Relaxed structures from a DFT study of Al(OMe)3 adsorbed on hydroxylated α-Al2O3(0001), with 15.3 bridging OH per nm²

They can include metastable forms and reference structures, such as a clean host or a free molecule. Learned potentials proposed many of the starting structures, and made any amorphous part.

The free adsorbate (AlC3H9O3), relaxed in r2SCAN+rVV10:
16
AlC3H9O3
Al 0.002 -0.001 -0.001
C 0.779 -1.01 -2.526
O 0.184 -0.065 -1.668
H 0.037 -1.384 -3.237
H 1.585 -0.539 -3.095
H 1.195 -1.863 -1.981
C -1.373 2.466 0.176
O -0.779 1.304 0.709
H -1.301 2.506 -0.915
H -0.883 3.353 0.586
H -2.429 2.502 0.454
C 0.593 -1.455 2.35
O 0.6 -1.242 0.958
H 1.619 -1.54 2.717
H 0.072 -2.389 2.579
H 0.099 -0.643 2.893

A slab (Al50C3H30O87), relaxed in r2SCAN+rVV10 with the first 35 atoms held:
170
Lattice="12.5758 0 0 -6.2879 10.891 0 0 0 28" pbc="T T F"
Al 0.001 0 5
Al 8.085 1.556 5
Al 3.594 3.112 5
Al -0.897 4.668 5
Al 7.187 6.224 5
Al 2.696 7.78 5
Al -1.796 9.335 5
O 11.002 0.59 5.137
O 1.299 1.069 5.137
O 3.871 1.453 5.137
O 6.511 2.146 5.137
O 9.383 2.625 5.137
O -0.621 3.009 5.137
O 2.019 3.702 5.137
O 4.892 4.181 5.137
O 7.464 4.565 5.137
O -2.472 5.258 5.137
O 0.401 5.737 5.137
O 2.972 6.121 5.137
O 5.612 6.814 5.137
O -4.091 7.293 5.137
O -1.519 7.677 5.137
O 1.121 8.369 5.137
O 3.994 8.848 5.137
O 6.565 9.233 5.137
O -3.37 9.925 5.137
O -0.498 10.404 5.137
O 2.074 10.789 5.137
Al 5.391 1.038 6.002
Al 0.899 2.594 6.002
Al 8.984 4.149 6.002
Al 4.492 5.705 6.002
Al 0.001 7.261 6.002
Al -4.49 8.817 6.002
Al 3.594 10.373 6.002
Al 2.694 0.52 6.279
Al 10.779 2.075 6.28
Al 6.289 3.632 6.284
Al 1.798 5.187 6.281
Al -2.695 6.741 6.282
Al 5.391 8.297 6.283
Al 0.902 9.854 6.28
O 4.276 0.064 7.279
O 6.788 0.557 7.279
O 9.597 0.932 7.277
O -0.22 1.623 7.274
O 2.298 2.115 7.276
O 5.104 2.486 7.283
O 7.868 3.177 7.281
O 10.381 3.673 7.278
O 0.613 4.046 7.277
O 3.379 4.732 7.28
O 5.892 5.224 7.282
O 8.699 5.603 7.282
O -1.114 6.29 7.279
O 1.4 6.782 7.278
O 4.211 7.154 7.279
O 6.973 7.844 7.283
O -3.093 8.343 7.282
O -0.28 8.714 7.279
O 2.48 9.399 7.28
O 4.992 9.893 7.276
O -4.771 10.268 7.283
Al 12.57 0 8.146
Al -1.79 9.335 8.135
Al 8.087 1.554 8.152
Al 3.591 3.112 8.158
Al -0.901 4.669 8.152
Al 7.188 6.222 8.159
Al 2.701 7.775 8.152
Al 5.392 1.043 8.606
Al 0.89 2.606 8.602
Al 8.979 4.151 8.616
Al 4.494 5.698 8.617
Al 0.005 7.258 8.611
Al -4.493 8.818 8.617
Al 3.589 10.369 8.613
O 1.088 0.966 9.436
O -1.529 7.895 9.447
O 8.361 0.117 9.464
O 11.182 0.473 9.467
O 3.861 1.65 9.468
O 6.7 2.031 9.466
O 9.2 2.518 9.464
O -0.624 3.234 9.461
O 2.207 3.587 9.46
O 4.706 4.062 9.471
O 7.465 4.79 9.473
O -2.289 5.147 9.471
O 0.217 5.63 9.464
O 2.975 6.34 9.463
O 5.801 6.699 9.47
O 8.305 7.194 9.477
O 1.31 8.255 9.465
O 3.812 8.74 9.465
O 6.564 9.455 9.461
O -3.173 9.832 9.49
O -0.687 10.305 9.478
Al 2.634 0.537 10.338
Al 10.782 2.071 10.386
Al 6.292 3.626 10.412
Al 1.804 5.179 10.387
Al -2.694 6.739 10.407
Al 5.394 8.293 10.39
Al 0.916 9.844 10.403
Al 12.553 0.012 10.724
Al 8.071 1.575 10.72
Al 3.58 3.124 10.742
Al -0.918 4.688 10.722
Al 7.167 6.241 10.737
Al 2.679 7.794 10.725
Al -1.787 9.314 10.684
H 4.949 0.639 11.48
O 2.442 1.98 11.548
O 5.124 2.65 11.545
O -0.259 8.87 11.538
O 6.939 0.443 11.602
O 9.608 1.096 11.567
O -0.419 1.543 11.618
H 0.325 2.169 11.62
O 7.673 3.093 11.629
O -2.045 3.555 11.606
O 0.621 4.206 11.57
O 3.164 4.646 11.629
O 6.031 5.113 11.603
O 8.711 5.783 11.584
O -1.315 6.21 11.623
O 1.552 6.662 11.608
O 4.22 7.322 11.569
O 6.768 7.769 11.631
O -2.919 8.255 11.622
O 2.287 9.319 11.627
O 5.15 9.777 11.617
O -4.748 10.459 11.551
O 4.218 0.014 11.714
H 8.424 3.708 11.66
H 3.927 5.247 11.663
H -0.565 6.828 11.65
H 7.518 8.388 11.655
H 3.044 9.929 11.651
H 7.299 0.146 12.442
H -1.658 3.274 12.439
H 1.944 6.382 12.439
H 5.549 9.492 12.444
H 9.772 1.344 12.476
H 2.473 1.743 12.485
H 5.266 2.544 12.496
H 0.782 4.486 12.471
H 6.331 4.811 12.462
H 8.874 6.053 12.488
H 4.385 7.577 12.476
H -2.53 8.054 12.482
H -0.229 9.005 12.493
H -4.612 10.73 12.477
Al 4.219 0.079 13.541
O 2.553 0.448 13.899
H 7.162 1.979 13.971
O -1.444 9.418 14.009
O 5.181 1.411 14.083
C 6.487 1.391 14.605
H 6.892 0.37 14.681
H 1.073 1.445 14.916
C 2.026 0.944 15.111
H -0.72 8.028 15.336
C -1.347 8.924 15.325
H 2.707 1.665 15.575
H 6.502 1.823 15.612
H -2.332 8.649 15.722
H 1.842 0.132 15.822
H -0.9 9.656 16.011

A slab (Al50C3H30O87), relaxed in r2SCAN+rVV10 with the first 35 atoms held:
170
Lattice="12.5758 0 0 -6.2879 10.891 0 0 0 28" pbc="T T F"
Al 0.001 0 5
Al 8.085 1.556 5
Al 3.594 3.112 5
Al -0.897 4.668 5
Al 7.187 6.224 5
Al 2.696 7.78 5
Al -1.796 9.335 5
O 11.002 0.59 5.137
O 1.299 1.069 5.137
O 3.871 1.453 5.137
O 6.511 2.146 5.137
O 9.383 2.625 5.137
O -0.621 3.009 5.137
O 2.019 3.702 5.137
O 4.892 4.181 5.137
O 7.464 4.565 5.137
O -2.472 5.258 5.137
O 0.401 5.737 5.137
O 2.972 6.121 5.137
O 5.612 6.814 5.137
O -4.091 7.293 5.137
O -1.519 7.677 5.137
O 1.121 8.369 5.137
O 3.994 8.848 5.137
O 6.565 9.233 5.137
O -3.37 9.925 5.137
O -0.498 10.404 5.137
O 2.074 10.789 5.137
Al 5.391 1.038 6.002
Al 0.899 2.594 6.002
Al 8.984 4.149 6.002
Al 4.492 5.705 6.002
Al 0.001 7.261 6.002
Al -4.49 8.817 6.002
Al 3.594 10.373 6.002
Al 2.697 0.519 6.28
Al 10.779 2.073 6.281
Al 6.289 3.63 6.282
Al 1.8 5.187 6.28
Al -2.695 6.744 6.279
Al 5.389 8.299 6.28
Al 0.899 9.855 6.283
O 4.277 0.064 7.28
O 6.79 0.557 7.281
O 9.597 0.935 7.281
O -0.216 1.623 7.28
O 2.298 2.115 7.278
O 5.109 2.487 7.278
O 7.871 3.177 7.282
O 10.382 3.676 7.283
O 0.618 4.047 7.279
O 3.378 4.731 7.28
O 5.89 5.226 7.275
O 8.703 5.6 7.284
O -1.114 6.287 7.279
O 1.398 6.78 7.279
O 4.207 7.155 7.278
O 6.966 7.846 7.274
O -3.092 8.338 7.276
O -0.286 8.709 7.283
O 2.479 9.401 7.28
O 4.991 9.896 7.277
O -4.777 10.269 7.277
Al -0.891 4.668 8.137
Al 7.18 6.223 8.147
Al 12.574 0.001 8.151
Al 8.085 1.554 8.158
Al 3.6 3.108 8.152
Al 2.697 7.777 8.152
Al -1.799 9.335 8.158
Al 5.392 1.03 8.617
Al 0.905 2.59 8.61
Al 8.981 4.151 8.616
Al 4.488 5.702 8.613
Al 0.002 7.267 8.606
Al -4.499 8.828 8.603
Al 3.588 10.373 8.615
O -0.627 3.229 9.448
O 8.276 7.189 9.438
O 8.363 0.122 9.471
O 11.185 0.48 9.469
O 1.114 0.963 9.465
O 3.872 1.673 9.463
O 6.699 2.032 9.469
O 9.202 2.527 9.473
O 2.208 3.588 9.466
O 4.71 4.072 9.464
O 7.462 4.787 9.461
O -2.273 5.16 9.493
O 0.213 5.638 9.48
O 2.972 6.341 9.464
O 5.793 6.696 9.468
O -1.531 7.872 9.466
O 1.312 8.254 9.465
O 3.812 8.741 9.463
O 6.562 9.458 9.462
O -3.184 9.81 9.461
O -0.685 10.286 9.468
Al -2.754 6.759 10.341
Al 2.702 0.512 10.388
Al 10.778 2.072 10.39
Al 6.292 3.626 10.39
Al 1.816 5.177 10.405
Al 5.393 8.294 10.386
Al 0.901 9.849 10.412
Al 12.555 0.021 10.722
Al 8.064 1.573 10.736
Al 3.577 3.126 10.725
Al -0.885 4.651 10.689
Al 7.165 6.236 10.726
Al 2.682 7.799 10.72
Al -1.809 9.348 10.742
O 0.639 4.204 11.549
O 8.728 5.786 11.547
H -0.452 6.878 11.465
O -0.265 8.881 11.536
O 6.93 0.447 11.601
O 9.613 1.118 11.577
O -0.417 1.55 11.621
O 2.447 1.995 11.606
H 0.341 2.16 11.638
O 5.118 2.654 11.568
O 7.666 3.102 11.629
O -2.019 3.587 11.626
O 3.187 4.651 11.625
O 6.048 5.109 11.617
O 1.554 6.666 11.607
O 4.22 7.321 11.566
O 6.768 7.767 11.618
O -2.948 8.204 11.555
H 7.512 8.393 11.62
O 2.285 9.318 11.627
O 5.141 9.78 11.607
O -4.77 10.431 11.571
O -2.228 10.87 11.628
H 4.824 0.58 11.665
H 8.414 3.723 11.654
H 3.943 5.261 11.65
O -1.173 6.246 11.708
H 3.037 9.932 11.655
H 2.831 1.722 12.442
H -1.61 3.278 12.439
H 6.442 4.825 12.445
H 1.911 6.375 12.45
H 5.529 9.497 12.439
H 7.218 0.138 12.462
H 9.769 1.367 12.487
H 5.281 2.907 12.476
H 0.682 4.385 12.498
H 8.885 6.027 12.479
H 4.384 7.564 12.477
H -2.914 7.972 12.49
H -0.129 8.724 12.486
H -4.604 10.706 12.472
Al -1.129 6.31 13.545
O -2.816 6.551 13.912
O -0.218 7.71 13.995
H 1.771 8.253 13.988
O -0.368 4.863 14.099
H -0.557 2.816 14.267
C 1.035 7.764 14.638
H -1.984 3.742 14.79
C -0.885 3.74 14.764
H 1.405 6.764 14.9
H 8.209 7.352 14.994
C -3.36 6.953 15.151
H -2.75 7.732 15.621
H 0.96 8.345 15.564
H -0.527 3.699 15.799
H -3.435 6.107 15.844

A slab (Al50C3H30O87), relaxed in r2SCAN+rVV10 with the first 35 atoms held:
170
Lattice="12.5758 0 0 -6.2879 10.891 0 0 0 28" pbc="T T F"
Al 0.001 0 5
Al 8.085 1.556 5
Al 3.594 3.112 5
Al -0.897 4.668 5
Al 7.187 6.224 5
Al 2.696 7.78 5
Al -1.796 9.335 5
O 11.002 0.59 5.137
O 1.299 1.069 5.137
O 3.871 1.453 5.137
O 6.511 2.146 5.137
O 9.383 2.625 5.137
O -0.621 3.009 5.137
O 2.019 3.702 5.137
O 4.892 4.181 5.137
O 7.464 4.565 5.137
O -2.472 5.258 5.137
O 0.401 5.737 5.137
O 2.972 6.121 5.137
O 5.612 6.814 5.137
O -4.091 7.293 5.137
O -1.519 7.677 5.137
O 1.121 8.369 5.137
O 3.994 8.848 5.137
O 6.565 9.233 5.137
O -3.37 9.925 5.137
O -0.498 10.404 5.137
O 2.074 10.789 5.137
Al 5.391 1.038 6.002
Al 0.899 2.594 6.002
Al 8.984 4.149 6.002
Al 4.492 5.705 6.002
Al 0.001 7.261 6.002
Al -4.49 8.817 6.002
Al 3.594 10.373 6.002
Al 2.697 0.52 6.28
Al 10.779 2.075 6.279
Al 6.288 3.631 6.28
Al 1.798 5.187 6.283
Al -2.694 6.742 6.28
Al 5.39 8.297 6.282
Al 0.9 9.854 6.282
O 4.275 0.065 7.281
O 6.79 0.557 7.276
O 9.602 0.931 7.281
O -0.215 1.623 7.277
O 2.296 2.114 7.279
O 5.107 2.488 7.278
O 7.868 3.176 7.276
O 10.384 3.671 7.279
O 0.611 4.044 7.281
O 3.379 4.733 7.279
O 5.89 5.226 7.276
O 8.698 5.601 7.279
O -1.115 6.291 7.282
O 1.399 6.782 7.281
O 4.208 7.156 7.278
O 6.971 7.844 7.278
O -3.092 8.338 7.281
O -0.285 8.71 7.28
O 2.481 9.4 7.281
O 4.995 9.897 7.282
O -4.773 10.268 7.279
Al 0.006 0.006 8.138
Al 8.084 1.551 8.149
Al 7.182 6.223 8.148
Al -1.795 9.337 8.15
Al 3.595 3.111 8.156
Al -0.898 4.669 8.157
Al 2.698 7.778 8.155
Al 5.385 1.039 8.613
Al 0.903 2.597 8.61
Al 8.977 4.152 8.604
Al 4.486 5.702 8.614
Al -0.003 7.261 8.615
Al -4.487 8.815 8.609
Al 3.6 10.37 8.619
O 9.187 2.517 9.444
O 8.371 0.117 9.467
O 11.205 0.494 9.478
O 1.106 0.96 9.472
O 3.868 1.683 9.461
O 6.698 2.022 9.467
O -0.617 3.214 9.479
O 2.206 3.604 9.454
O 4.709 4.073 9.466
O 7.459 4.779 9.459
O -2.287 5.145 9.459
O 0.206 5.629 9.47
O 2.971 6.345 9.467
O 5.792 6.693 9.469
O 8.294 7.184 9.469
O -1.528 7.902 9.473
O 1.303 8.256 9.47
O 3.81 8.738 9.466
O 6.564 9.432 9.456
O -3.19 9.817 9.476
O -0.675 10.296 9.459
Al 2.712 0.547 10.419
Al 10.744 2.086 10.355
Al 6.29 3.607 10.39
Al 1.796 5.186 10.392
Al -2.701 6.738 10.377
Al 5.386 8.281 10.416
Al 0.907 9.849 10.392
Al 8.076 1.562 10.727
Al 3.579 3.143 10.733
Al -0.926 4.689 10.741
Al 7.15 6.202 10.713
Al 2.674 7.796 10.727
Al -1.803 9.37 10.711
Al 6.31 10.836 10.683
O 2.417 2.04 11.546
H 0.477 2.127 11.537
O 6.956 0.435 11.617
O 9.636 1.125 11.577
O 5.118 2.638 11.559
O 7.674 3.088 11.62
O -2.04 3.537 11.563
H 8.428 3.702 11.623
O 0.62 4.217 11.567
O 3.172 4.663 11.628
O 6.031 5.081 11.603
O 8.707 5.771 11.556
O -1.345 6.227 11.627
O 1.539 6.669 11.605
O 4.21 7.325 11.588
O 6.748 7.704 11.641
O -2.993 8.275 11.622
O -0.282 8.875 11.574
O 2.278 9.319 11.626
O 5.152 9.781 11.566
H 3.033 9.932 11.649
O -4.745 10.556 11.628
O -2.203 10.88 11.61
H 4.815 0.627 11.67
O -0.288 1.52 11.709
H 3.918 5.285 11.66
H -0.587 6.836 11.657
H 7.568 8.208 11.662
H -4.313 9.764 11.958
H 7.355 0.153 12.444
H 6.397 4.81 12.448
H 1.907 6.392 12.447
H 9.775 1.457 12.478
H 2.402 1.836 12.49
H 5.275 2.841 12.48
H 10.653 3.293 12.498
H 0.785 4.429 12.486
H 8.886 5.966 12.475
H 4.376 7.628 12.482
H -2.607 7.986 12.454
H -0.126 9.155 12.476
H 5.361 9.746 12.52
Al -0.272 1.299 13.544
O 10.838 2.19 13.902
H 2.156 3.832 14
O 5.861 10.538 14.04
O 1.194 2.011 14.11
H 7.049 8.85 14.072
C 1.419 3.298 14.617
H 0.499 3.902 14.656
C 6.87 9.763 14.653
H -4.761 10.312 14.735
H 9.164 2.589 15.028
C 10.197 2.253 15.159
H 10.179 1.273 15.647
H 1.816 3.249 15.638
H 6.556 9.467 15.66
H 10.701 2.961 15.827
